Relaxed structures from a DFT study of these cases:
- C on Si's site with added H near the interface of SiO2 on the polar faces of 4H-SiC
- C on Si's site near the interface of SiO2 on the polar faces of 4H-SiC

They can include metastable forms and reference structures, such as a clean host or a free molecule. Learned potentials proposed many of the starting structures, and made any amorphous part.

A periodic cell (C92H9O63Si119, net moment 1 μB), relaxed in r2SCAN:
283
Lattice="11.0972 0 0 -0.4268 11.089 0 -0.8096 0.6209 25.9901" pbc="T T T"
C 4.059 4.634 0.496
C 4.93 1.632 0.635
C 3.172 7.624 0.626
C 7.957 1.04 0.725
C 1.882 2.38 0.747
C 0.969 5.299 0.717
C 6.157 6.861 0.693
C 8.274 9.026 0.691
C 2.314 10.558 0.745
C 10.847 0.11 0.752
C 10.009 3.05 0.774
C 7.029 3.888 0.768
C 9.18 6.065 0.804
C 0.18 8.287 0.791
C 5.301 9.814 0.771
Si 3.622 2.896 1.221
Si 2.751 5.851 1.16
Si 6.592 2.173 1.337
Si 5.735 5.128 1.285
Si 7.851 7.32 1.341
Si 4.876 8.083 1.325
Si 1.892 8.816 1.332
Si 7.03 10.32 1.257
Si 4.03 11.041 1.349
Si 1.455 0.659 1.366
Si 0.601 3.577 1.372
Si 8.734 4.316 1.379
Si -0.229 6.583 1.424
Si 9.979 9.498 1.365
Si 9.629 1.364 1.483
C 2.743 5.839 3.117
C 1.461 0.666 3.248
C 6.587 2.148 3.225
C 3.612 2.895 3.151
C 5.721 5.108 3.186
C 7.87 7.316 3.224
C 4.872 8.069 3.208
C 1.897 8.803 3.221
C 9.993 9.519 3.248
C 7.027 10.309 3.179
C 4.027 11.033 3.229
C 9.595 1.386 3.319
C 0.611 3.606 3.252
C 8.729 4.353 3.253
C -0.228 6.569 3.278
Si 6.163 0.426 3.848
Si 3.176 1.176 3.844
Si 5.301 3.383 3.831
Si 2.332 4.122 3.812
Si 7.431 5.591 3.844
Si 4.44 6.337 3.813
Si 1.489 7.069 3.841
Si 6.585 8.568 3.825
Si 0.202 1.893 3.911
Si 8.29 2.63 3.881
Si 10.437 4.841 3.883
Si 9.575 7.802 3.878
Si 3.598 9.304 3.853
Si 0.611 10.024 3.868
Si 8.719 10.749 3.886
C 6.158 0.414 5.742
C 3.171 1.17 5.749
C 5.301 3.375 5.734
C 2.33 4.121 5.727
C 7.431 5.591 5.737
C 4.441 6.338 5.718
C 1.481 7.071 5.739
C 6.58 8.562 5.724
C 3.595 9.301 5.748
C 0.189 1.895 5.788
C 8.286 2.629 5.763
C 10.431 4.847 5.764
C 9.575 7.805 5.761
C 0.611 10.028 5.764
C 8.714 10.753 5.769
Si 1.469 0.667 6.397
Si 9.567 1.393 6.382
Si 6.574 2.133 6.37
Si 3.599 2.889 6.378
Si 0.626 3.626 6.379
Si 8.716 4.358 6.369
Si 5.717 5.105 6.35
Si 2.749 5.84 6.374
Si -0.228 6.576 6.368
Si 7.855 7.324 6.351
Si 4.872 8.063 6.356
Si 1.895 8.796 6.38
Si 10.001 9.53 6.39
Si 7.004 10.275 6.382
Si 4.023 11.024 6.377
C 8.716 4.356 8.249
C 5.711 5.104 8.234
C -0.229 6.581 8.248
C 7.849 7.33 8.225
C 1.463 0.67 8.289
C 9.561 1.391 8.259
C 6.567 2.122 8.255
C 3.596 2.883 8.28
C 0.625 3.627 8.263
C 2.741 5.838 8.273
C 4.871 8.06 8.25
C 1.891 8.797 8.271
C 9.999 9.535 8.275
C 7.001 10.277 8.273
C 4.017 11.021 8.274
Si 6.977 3.853 8.835
Si 9.144 6.114 8.828
Si 7.858 0.911 8.914
Si 4.866 1.65 8.933
Si 1.892 2.401 8.926
Si 10.02 3.105 8.861
Si 4.015 4.607 8.912
Si 1.035 5.346 8.916
Si 6.15 6.825 8.868
Si 3.17 7.563 8.903
Si 0.183 8.301 8.901
Si 8.284 9.044 8.888
Si 5.292 9.783 8.9
Si 2.316 10.522 8.911
Si -0.68 11.266 8.909
C 10.023 3.094 10.73
C 6.966 3.838 10.688
C 9.135 6.125 10.682
C 7.856 0.908 10.832
C 1.884 2.41 10.835
C 4.015 4.609 10.821
C 1.028 5.346 10.834
C 6.148 6.82 10.759
C 3.171 7.566 10.807
C 0.177 8.298 10.796
C 8.284 9.045 10.779
C 5.288 9.782 10.797
C 2.309 10.524 10.801
C -0.688 11.274 10.804
C 4.86 1.648 10.863
Si 8.705 4.359 11.117
Si 1.453 0.674 11.415
Si 5.751 5.085 11.378
Si -0.287 6.567 11.409
Si 7.845 7.316 11.376
Si 4.889 8.055 11.417
Si 1.885 8.797 11.42
Si 9.996 9.543 11.402
Si 6.996 10.252 11.422
Si 9.559 1.415 11.469
Si 6.586 2.15 11.455
Si 3.58 2.9 11.5
Si 0.579 3.623 11.472
Si 2.747 5.849 11.46
Si 4.006 10.995 11.47
C 8.694 4.376 12.844
C 1.456 0.675 13.274
C 5.792 5.06 13.256
C -0.355 6.557 13.312
C 7.734 7.425 13.305
C 5.069 8.089 13.346
C 1.897 8.792 13.3
C 10.008 9.559 13.277
C 6.953 10.074 13.33
C 6.604 2.132 13.39
C 0.533 3.63 13.432
C 2.781 5.89 13.373
C 4.004 10.977 13.395
C 9.528 1.421 13.458
C 3.562 2.918 13.465
C 6.587 8.522 13.498
Si 7.574 5.486 13.817
Si 8.316 2.89 13.899
Si 10.154 4.811 13.875
Si 4.598 6.328 13.914
Si 1.387 7.087 13.912
Si 9.511 7.854 13.869
Si 0.619 10.04 13.897
Si 6.154 0.354 13.975
Si 3.145 1.144 13.967
Si 0.191 1.859 14.01
Si 5.331 3.391 13.963
Si 3.61 9.21 14.018
Si 8.671 10.697 13.958
Si 2.237 4.207 14.055
C 8.671 4.428 15.168
H 1.231 7.158 15.361
O 4.863 6.193 15.545
O 9.532 7.939 15.5
H 6.574 8.361 15.509
O 0.669 10.201 15.545
O 6.07 0.39 15.595
O 2.95 1.019 15.599
O 5.512 3.628 15.588
O 3.401 8.927 15.638
O 8.667 10.449 15.592
O 0.417 1.644 15.669
O 2.001 4.491 15.673
Si 1.528 0.536 16.236
H 8.648 4.467 16.254
O 7.066 8.407 16.34
Si 8.585 8.984 16.311
Si 5.221 4.927 16.514
Si 6.235 0.778 17.147
H 10.41 1.751 17.095
Si 2.428 5.149 17.102
O 2.498 6.765 17.084
Si 3.149 8.256 17.116
O 7.462 1.821 17.297
O 3.911 4.587 17.398
O 6.313 5.27 17.648
O 4.895 1.51 17.713
O 4.609 8.197 17.796
O 9.062 9 17.839
O 1.226 11.498 17.836
O 6.1 10.484 17.935
O 10.02 1.522 17.95
O 2.143 9.12 18.049
O 1.535 4.603 18.335
Si 8.618 2.165 18.38
O 8.756 3.785 18.519
Si 5.663 9.086 18.637
O 9.006 6.489 18.718
Si 1.516 10.32 18.945
Si 8.514 8.012 19.004
Si 4.58 2.228 19.137
O 6.904 8.155 19.082
Si 5.913 5.05 19.245
O 3.016 2.61 19.287
O 5.502 3.501 19.427
Si 8.733 5.085 19.489
Si 1.908 3.716 19.657
H 4.87 5.964 19.701
O 0.121 10.003 19.688
O 8.171 1.464 19.771
O 4.901 9.528 19.989
O 7.254 5.243 20.131
O 0.551 3.008 20.19
O 2.555 10.671 20.154
O 5.019 1.152 20.251
O 9.144 8.529 20.388
Si 4.11 10.756 20.65
O 9.819 4.869 20.659
O 2.453 4.669 20.88
Si -0.946 9.696 20.863
Si 8.689 1.167 21.268
Si -0.493 3.602 21.295
O 9.276 10.987 21.298
O 9.551 2.469 21.724
O 1.057 6.712 21.757
O -0.164 9.074 22.141
O 7.375 0.937 22.209
Si 1.663 5.261 22.174
O 4.544 10.682 22.211
O 0.431 4.22 22.498
Si 0.211 7.647 22.775
Si 5.641 11.533 23.06
O 9.971 6.812 23.201
O 2.543 5.525 23.505
O 5.232 1.58 23.822
O 8.832 4.465 24.088
O 1.153 7.884 24.076
O 4.106 3.701 24.217
O 9.762 2.036 24.311
O 5.088 5.989 24.309
O 3.942 8.184 24.267
O 6.68 8.248 24.272
O 2.378 10.106 24.323
O 8.713 10.375 24.325
O 6.167 10.66 24.302
O -0.001 11.249 24.323
O 2.631 1.575 24.353
Si 9.59 5.882 24.461
Si 3.684 5.179 24.603
Si 4.08 2.203 24.739
Si 5.326 7.513 24.815
Si 2.448 8.556 24.77
Si 7.319 9.672 24.828
Si 1.499 11.316 24.891
Si 9.631 11.63 24.878
Si 8.795 3.127 25.036
O 7.442 2.145 25.317
O -0.098 5.656 25.279
O 8.547 6.766 25.346
H 0.989 3.013 25.641
H 6.251 4.497 25.664
H -0.65 8.861 25.686
H 4.458 10.443 25.668

A periodic cell (C92H9O63Si119, charge +1), relaxed in r2SCAN:
283
Lattice="11.0972 0 0 -0.4268 11.089 0 -0.8096 0.6209 25.9901" pbc="T T T"
C 4.062 4.632 0.502
C 4.931 1.634 0.646
C 3.17 7.62 0.615
C 7.964 1.036 0.73
C 0.974 5.298 0.721
C 6.159 6.859 0.692
C 8.278 9.022 0.695
C 10.853 0.107 0.755
C 1.889 2.378 0.755
C 10.018 3.046 0.778
C 7.036 3.885 0.77
C 9.186 6.062 0.809
C 0.185 8.284 0.796
C 5.305 9.813 0.778
C 2.319 10.556 0.753
Si 3.627 2.897 1.23
Si 2.756 5.85 1.162
Si 6.599 2.171 1.338
Si 5.741 5.126 1.285
Si 7.856 7.316 1.343
Si 4.878 8.081 1.321
Si 1.898 8.814 1.333
Si 7.036 10.316 1.262
Si 1.462 0.657 1.371
Si 0.609 3.575 1.375
Si 8.741 4.312 1.381
Si -0.222 6.581 1.428
Si 9.986 9.495 1.367
Si 4.035 11.04 1.355
Si 9.637 1.36 1.486
C 2.757 5.84 3.121
C 6.6 2.147 3.229
C 3.625 2.896 3.161
C 5.735 5.107 3.19
C 7.881 7.314 3.229
C 4.883 8.068 3.211
C 1.911 8.801 3.226
C 7.04 10.307 3.187
C 4.04 11.033 3.237
C 1.474 0.664 3.256
C 9.608 1.383 3.325
C 0.626 3.605 3.258
C 8.742 4.351 3.258
C -0.215 6.567 3.284
C 10.006 9.516 3.253
Si 3.19 1.176 3.849
Si 5.317 3.382 3.835
Si 2.347 4.123 3.815
Si 7.445 5.589 3.846
Si 4.455 6.336 3.815
Si 1.505 7.068 3.843
Si 6.598 8.566 3.827
Si 6.177 0.425 3.852
Si 0.216 1.891 3.913
Si 8.305 2.626 3.881
Si 10.452 4.839 3.883
Si 9.588 7.799 3.88
Si 3.612 9.303 3.856
Si 0.625 10.021 3.872
Si 8.733 10.745 3.889
C 5.323 3.376 5.743
C 2.353 4.124 5.734
C 7.452 5.59 5.744
C 4.465 6.339 5.726
C 1.506 7.07 5.744
C 6.6 8.56 5.734
C 6.179 0.413 5.751
C 3.191 1.172 5.757
C 0.208 1.894 5.794
C 8.306 2.624 5.766
C 10.453 4.845 5.767
C 9.595 7.801 5.768
C 3.616 9.301 5.757
C 0.631 10.025 5.774
C 8.734 10.749 5.776
Si 1.489 0.666 6.397
Si 9.587 1.389 6.381
Si 6.596 2.133 6.373
Si 3.623 2.892 6.381
Si 0.651 3.626 6.376
Si 8.738 4.352 6.363
Si 5.741 5.107 6.356
Si 2.775 5.843 6.379
Si -0.202 6.574 6.363
Si 7.876 7.321 6.357
Si 4.894 8.063 6.361
Si 1.918 8.794 6.386
Si 10.02 9.525 6.393
Si 7.025 10.273 6.386
Si 4.044 11.025 6.38
C 8.745 4.345 8.245
C 5.741 5.11 8.248
C -0.19 6.578 8.244
C 7.879 7.324 8.243
C 1.488 0.669 8.294
C 9.585 1.382 8.263
C 6.595 2.124 8.268
C 3.626 2.889 8.288
C 0.66 3.628 8.261
C 2.778 5.846 8.289
C 4.9 8.065 8.264
C 1.921 8.795 8.288
C 10.022 9.528 8.287
C 7.025 10.275 8.287
C 4.041 11.025 8.283
Si 10.057 3.097 8.845
Si 7.008 3.857 8.84
Si 9.19 6.096 8.809
Si 7.883 0.909 8.919
Si 4.893 1.656 8.935
Si 1.924 2.4 8.922
Si 4.049 4.611 8.921
Si 1.075 5.346 8.915
Si 6.174 6.831 8.882
Si 3.208 7.57 8.923
Si 0.211 8.296 8.903
Si 8.307 9.041 8.899
Si 5.314 9.789 8.901
Si 2.34 10.525 8.912
Si -0.653 11.259 8.907
C 10.078 3.073 10.708
C 7.003 3.849 10.701
C 9.208 6.084 10.653
C 1.926 2.408 10.835
C 4.06 4.618 10.839
C 1.088 5.344 10.838
C 6.18 6.838 10.793
C 0.208 8.29 10.806
C 8.298 9.03 10.813
C 5.302 9.806 10.807
C 2.332 10.531 10.807
C -0.66 11.26 10.807
C 7.881 0.903 10.859
C 4.89 1.662 10.874
C 3.227 7.586 10.854
Si 8.763 4.329 11.101
Si 7.927 7.248 11.331
Si 1.476 0.678 11.411
Si 5.79 5.101 11.402
Si -0.228 6.55 11.408
Si 1.911 8.809 11.427
Si 10.019 9.532 11.404
Si 6.993 10.25 11.431
Si 9.599 1.409 11.452
Si 6.612 2.166 11.459
Si 3.613 2.913 11.505
Si 0.627 3.618 11.458
Si 2.803 5.861 11.48
Si 4.944 8.106 11.464
Si 4.015 11.02 11.473
C 8.795 4.258 12.826
C 8.053 7.071 13.171
C 1.466 0.681 13.273
C 5.854 5.111 13.296
C -0.239 6.519 13.329
C 1.888 8.815 13.307
C 9.997 9.535 13.291
C 9.574 1.405 13.438
C 6.624 2.191 13.408
C 0.598 3.621 13.416
C 2.863 5.921 13.399
C 6.902 10.192 13.377
C 3.989 11.029 13.409
C 3.593 2.947 13.479
H 7.215 7.63 13.536
C 5.073 8.24 13.486
Si 7.7 5.343 13.788
Si 9.603 7.773 13.837
Si 8.385 2.838 13.902
Si 10.232 4.762 13.864
Si 1.456 7.088 13.922
Si 0.607 10.057 13.905
Si 8.698 10.746 13.94
Si 6.092 0.497 14.007
Si 3.134 1.186 13.974
Si 0.223 1.869 14.003
Si 5.348 3.447 13.996
Si 4.66 6.385 13.993
C 6.285 9.012 14.048
Si 2.28 4.229 14.063
Si 3.526 9.298 14.076
C 8.759 4.36 15.159
O 6.702 8.699 15.275
H 1.267 7.196 15.364
O 9.276 7.903 15.446
O 6.026 0.421 15.616
O 2.938 1.041 15.603
O 5.511 3.661 15.626
O 4.861 6.221 15.612
O 0.645 10.225 15.552
O 8.614 10.515 15.571
O 0.411 1.67 15.664
O 1.987 4.513 15.671
O 3.315 8.981 15.679
Si 8.267 9.01 16.037
Si 1.512 0.563 16.242
H 8.728 4.412 16.244
Si 5.193 4.944 16.572
H 10.38 1.81 17.126
Si 2.378 5.16 17.118
O 2.407 6.779 17.102
Si 3.05 8.27 17.142
Si 6.173 0.737 17.192
O 7.405 1.765 17.337
O 3.864 4.609 17.423
O 8.368 8.866 17.598
O 6.265 5.301 17.718
O 1.634 0.448 17.838
O 4.834 1.451 17.762
O 4.514 8.164 17.8
O 6.004 10.381 17.902
O 9.971 1.528 17.954
O 2.084 9.149 18.094
O 1.475 4.603 18.335
Si 8.565 2.151 18.403
O 8.677 3.773 18.531
O 8.849 6.483 18.708
Si 5.489 9.061 18.713
Si 8.242 7.966 18.944
Si 1.443 10.364 18.963
Si 4.51 2.218 19.162
O 6.649 8.046 19.204
O 2.951 2.613 19.27
Si 5.85 5.035 19.311
O 5.456 3.477 19.417
Si 8.657 5.072 19.508
O 0.01 10.045 19.612
Si 1.85 3.717 19.662
O 8.12 1.441 19.785
H 4.792 5.919 19.784
O 4.709 9.558 20.01
O 0.493 3.011 20.192
O 7.196 5.205 20.194
O 8.994 8.659 20.169
O 2.421 10.725 20.221
O 4.921 1.172 20.312
O 9.785 4.889 20.639
Si 3.977 10.794 20.722
Si 10.047 9.712 20.786
O 2.417 4.654 20.883
Si 8.639 1.176 21.29
Si -0.543 3.618 21.3
O 9.23 11.002 21.317
O 9.484 2.497 21.72
O 1.041 6.705 21.742
O -0.281 9.006 22.021
O 7.323 0.936 22.217
Si 1.637 5.258 22.181
O 4.478 10.691 22.255
O 0.391 4.23 22.497
Si 0.176 7.645 22.739
Si 5.605 11.529 23.088
O 9.957 6.796 23.196
O 2.518 5.528 23.511
O 5.226 1.585 23.857
O 1.128 7.948 24.02
O 8.838 4.458 24.096
O 4.082 3.702 24.213
O 9.776 2.03 24.308
O 5.078 5.984 24.306
O 3.932 8.174 24.259
O 6.678 8.241 24.271
O 2.4 10.12 24.333
O 8.704 10.376 24.324
O 6.152 10.644 24.309
O 0.001 11.222 24.327
O 2.615 1.583 24.363
Si 9.592 5.877 24.468
Si 3.671 5.181 24.604
Si 4.063 2.212 24.755
Si 5.32 7.509 24.812
Si 2.438 8.561 24.752
Si 7.315 9.665 24.831
Si 1.5 11.316 24.899
Si 9.635 11.621 24.879
Si 8.807 3.118 25.039
O 7.458 2.13 25.322
O -0.088 5.671 25.279
O 8.55 6.763 25.351
H 1 3.01 25.65
H 6.259 4.495 25.665
H -0.643 8.857 25.691
H 4.462 10.446 25.676

A periodic cell (C92H9O63Si119, charge +3), relaxed in r2SCAN:
283
Lattice="11.0972 0 0 -0.4268 11.089 0 -0.8096 0.6209 25.9901" pbc="T T T"
C 4.052 4.633 0.492
C 4.928 1.635 0.638
C 3.167 7.623 0.602
C 10.85 0.109 0.746
C 7.965 1.04 0.71
C 1.883 2.385 0.747
C 0.958 5.287 0.693
C 6.161 6.858 0.682
C 8.277 9.027 0.683
C 2.317 10.563 0.742
C 10.009 3.044 0.769
C 7.026 3.884 0.762
C 9.195 6.052 0.775
C 0.187 8.289 0.786
C 5.302 9.815 0.766
Si 3.621 2.904 1.225
Si 2.754 5.866 1.162
Si 6.582 2.175 1.338
Si 5.728 5.132 1.281
Si 7.842 7.339 1.343
Si 4.872 8.088 1.315
Si 1.9 8.827 1.327
Si 7.025 10.324 1.256
Si 4.028 11.047 1.347
Si 1.454 0.662 1.365
Si 0.59 3.571 1.379
Si 8.729 4.307 1.38
Si -0.226 6.608 1.438
Si 9.976 9.507 1.365
Si 9.631 1.363 1.488
C 2.748 5.84 3.119
C 1.47 0.669 3.247
C 6.601 2.146 3.225
C 3.621 2.897 3.156
C 5.731 5.106 3.185
C 7.883 7.311 3.221
C 4.881 8.066 3.203
C 1.909 8.802 3.218
C 10.004 9.518 3.248
C 7.04 10.309 3.181
C 4.04 11.032 3.229
C 9.604 1.388 3.324
C 0.617 3.608 3.256
C 8.737 4.354 3.254
C -0.22 6.566 3.279
Si 3.185 1.179 3.846
Si 5.309 3.386 3.838
Si 2.338 4.124 3.821
Si 4.45 6.338 3.821
Si 6.591 8.571 3.83
Si 6.17 0.431 3.858
Si 0.21 1.895 3.92
Si 8.299 2.632 3.894
Si 10.441 4.841 3.896
Si 7.436 5.59 3.856
Si 1.5 7.077 3.853
Si 9.58 7.809 3.889
Si 3.608 9.309 3.856
Si 0.623 10.029 3.87
Si 8.728 10.755 3.896
C 3.191 1.169 5.745
C 5.32 3.375 5.739
C 2.341 4.12 5.736
C 7.449 5.59 5.75
C 4.461 6.333 5.726
C 1.492 7.069 5.749
C 6.602 8.558 5.729
C 3.615 9.3 5.747
C 6.179 0.421 5.751
C 0.206 1.896 5.795
C 8.303 2.633 5.779
C 10.444 4.846 5.778
C 9.591 7.803 5.767
C 0.632 10.027 5.76
C 8.735 10.759 5.777
Si 1.493 0.663 6.395
Si 9.59 1.4 6.405
Si 6.596 2.14 6.396
Si 3.62 2.885 6.382
Si 0.639 3.621 6.401
Si 8.734 4.358 6.397
Si 5.742 5.097 6.374
Si 2.768 5.837 6.383
Si -0.218 6.571 6.392
Si 7.879 7.316 6.374
Si 4.893 8.059 6.362
Si 1.916 8.793 6.387
Si 10.026 9.529 6.391
Si 7.026 10.276 6.388
Si 4.045 11.024 6.383
C 4.894 8.064 8.247
C 1.492 0.667 8.277
C 9.587 1.406 8.288
C 6.595 2.14 8.29
C 3.622 2.882 8.275
C 0.636 3.624 8.29
C 8.736 4.36 8.284
C 5.743 5.097 8.265
C 2.764 5.842 8.276
C -0.222 6.575 8.278
C 7.88 7.322 8.255
C 1.917 8.794 8.274
C 10.029 9.535 8.267
C 7.023 10.281 8.269
C 4.044 11.025 8.275
Si 7.882 0.908 8.926
Si 4.894 1.651 8.945
Si 1.925 2.392 8.918
Si 10.024 3.127 8.922
Si 7.029 3.862 8.911
Si 4.037 4.602 8.915
Si 1.063 5.347 8.924
Si 9.159 6.089 8.902
Si 6.168 6.831 8.88
Si 3.205 7.565 8.917
Si 0.211 8.296 8.907
Si 8.314 9.052 8.881
Si 5.318 9.782 8.905
Si 2.346 10.519 8.91
Si -0.644 11.262 8.899
C 7.886 0.906 10.836
C 1.933 2.396 10.811
C 10.025 3.125 10.832
C 7.031 3.858 10.807
C 4.033 4.606 10.809
C 1.063 5.347 10.827
C 9.146 6.092 10.804
C 6.163 6.836 10.754
C 3.216 7.573 10.823
C 0.212 8.288 10.796
C 8.319 9.064 10.751
C 5.316 9.787 10.794
C 2.345 10.52 10.792
C -0.639 11.265 10.778
C 4.895 1.651 10.875
Si 1.495 0.668 11.404
Si 9.607 1.382 11.435
Si 0.653 3.611 11.44
Si 8.733 4.362 11.409
Si 5.743 5.112 11.384
Si -0.239 6.566 11.423
Si 7.849 7.365 11.365
Si 1.922 8.802 11.427
Si 10.033 9.539 11.386
Si 7.018 10.252 11.423
Si 6.615 2.139 11.478
Si 3.616 2.903 11.507
Si 2.776 5.859 11.461
Si 4.93 8.078 11.466
Si 4.034 10.994 11.48
C 5.734 5.113 13.228
C 7.75 7.505 13.223
C 1.504 0.669 13.253
C 0.655 3.591 13.338
C 8.642 4.474 13.314
C -0.282 6.55 13.336
C 1.934 8.803 13.294
C 10.054 9.532 13.253
C 6.988 10.12 13.312
C 9.617 1.354 13.356
C 6.635 2.115 13.424
C 2.79 5.904 13.361
C 5.102 8.126 13.409
C 4.028 10.978 13.395
C 3.623 2.924 13.472
Si 7.351 5.776 13.838
Si 9.536 7.832 13.83
C 6.675 8.593 13.819
Si 8.376 2.614 13.892
Si 10.454 4.789 13.859
Si 4.558 6.369 13.936
Si 1.444 7.116 13.928
Si 0.655 10.04 13.893
Si 8.722 10.686 13.895
Si 3.183 1.147 13.972
Si 0.252 1.846 13.982
Si 5.379 3.428 13.984
Si 2.305 4.209 14.047
Si 5.738 11.421 13.996
Si 3.631 9.223 14.059
C 9.177 3.941 14.893
H 7.363 5.83 15.31
O 6.827 8.575 15.256
H 1.261 7.194 15.369
O 9.392 7.891 15.448
O 0.677 10.214 15.53
O 8.658 10.465 15.519
O 2.962 1.029 15.592
O 0.434 1.658 15.629
O 5.607 3.682 15.591
O 1.941 4.503 15.635
O 4.74 6.178 15.553
O 5.614 11.432 15.599
H 8.621 4.463 15.666
O 3.346 8.919 15.653
Si 8.279 8.95 16.01
Si 1.535 0.548 16.227
Si 5.181 4.949 16.531
H 10.418 1.801 17.138
Si 2.376 5.124 17.098
O 2.413 6.741 17.097
Si 3.071 8.232 17.127
Si 6.195 0.68 17.169
O 7.432 1.713 17.281
O 3.855 4.528 17.349
O 8.418 8.861 17.58
O 4.86 1.416 17.726
O 6.229 5.342 17.681
O 1.645 0.439 17.82
O 4.524 8.124 17.805
O 6.025 10.346 17.909
O 9.989 1.507 17.951
O 2.096 9.132 18.052
O 1.487 4.554 18.318
Si 8.572 2.139 18.354
O 8.677 3.767 18.42
O 8.883 6.46 18.649
Si 5.516 9.017 18.705
Si 8.277 7.943 18.905
Si 1.463 10.342 18.932
Si 4.547 2.19 19.124
O 6.685 8.008 19.18
O 2.99 2.587 19.266
Si 5.861 5.022 19.276
O 5.49 3.456 19.353
Si 8.675 5.045 19.427
Si 1.874 3.677 19.646
O 0.033 10.03 19.594
O 8.114 1.475 19.759
H 4.796 5.878 19.788
O 4.749 9.516 20.016
O 7.224 5.18 20.135
O 0.529 2.959 20.194
O 9.03 8.608 20.152
O 2.452 10.701 20.183
O 4.965 1.143 20.274
O 9.799 4.833 20.563
Si 10.053 9.697 20.746
Si 4.006 10.769 20.681
O 2.418 4.636 20.869
Si 8.639 1.168 21.25
Si -0.533 3.584 21.259
O 9.209 10.977 21.269
O 9.504 2.466 21.72
O 1.049 6.705 21.728
O -0.278 9.022 22.012
Si 1.627 5.245 22.148
O 7.332 0.93 22.204
O 4.471 10.69 22.236
O 0.369 4.234 22.473
Si 0.183 7.656 22.704
Si 5.605 11.521 23.05
O 9.959 6.805 23.176
O 2.497 5.507 23.503
O 5.234 1.565 23.86
O 1.125 7.95 24.007
O 8.819 4.465 24.097
O 4.109 3.704 24.218
O 9.765 2.03 24.308
O 5.073 5.985 24.302
O 3.937 8.183 24.253
O 6.698 8.222 24.28
O 2.407 10.129 24.331
O 8.709 10.369 24.323
O 6.146 10.631 24.285
O 0 11.225 24.321
O 2.61 1.599 24.362
Si 9.586 5.878 24.423
Si 3.663 5.179 24.572
Si 4.07 2.207 24.732
Si 2.435 8.565 24.723
Si 5.319 7.509 24.791
Si 7.312 9.668 24.805
Si 1.501 11.324 24.878
Si 9.633 11.619 24.858
Si 8.797 3.117 25.023
O 7.446 2.127 25.323
O -0.107 5.714 25.284
O 8.572 6.77 25.356
H 0.991 3.021 25.641
H 6.249 4.49 25.657
H -0.642 8.855 25.68
H 4.465 10.447 25.662
